Relaxed crystal structures

B3AsO6 (C2), relaxed in PBE:
{"group": "I2", "cell": {"a": 12.064, "b": 11.291, "c": 11.106, "beta": 102.93}, "sites": [["As", "4c", 0.3756, 0.8639, 0.9137], ["B", "4c", 0.0641, 0.0672, 0.9249], ["B", "4c", 0.0916, 0.2081, 0.773], ["B", "4c", 0.2268, 0.0506, 0.8346], ["O", "4c", 0.1915, 0.1505, 0.7637], ["O", "4c", 0.1626, 1.0087, 0.9153], ["O", "4c", 0.0289, 0.1671, 0.855], ["O", "4c", 0.0523, 0.3039, 0.7016], ["O", "4c", 0.324, 0.9948, 0.8227], ["O", "2b", 0.5, 0.9388, 0], ["O", "2a", 0, 0.0208, 0]]}

SbB3O6 (C2), relaxed in PBE:
{"group": "I2", "cell": {"a": 12.246, "b": 11.998, "c": 11.428, "beta": 101.22}, "sites": [["Sb", "4c", 0.3619, 0.8568, 0.9144], ["B", "4c", 0.0643, 0.0722, 0.9262], ["B", "4c", 0.0957, 0.205, 0.7791], ["B", "4c", 0.2242, 0.0521, 0.8334], ["O", "4c", 0.1921, 0.1476, 0.7669], ["O", "4c", 0.1594, 0.0147, 0.9139], ["O", "4c", 0.0328, 0.1673, 0.8604], ["O", "4c", 0.061, 0.2958, 0.7115], ["O", "4c", 0.3166, 0.9952, 0.8196], ["O", "2b", 0.5, 0.9251, 0], ["O", "2a", 0, 0.029, 0]]}

Ag3BO3 (R32), relaxed in PBE:
{"group": "R32", "cell": {"a": 10.113, "c": 3.323}, "sites": [["Ag", "9d", 0.5105, 0, 0], ["B", "3a", 0, 0, 0], ["O", "9d", 0.1368, 0, 0]]}
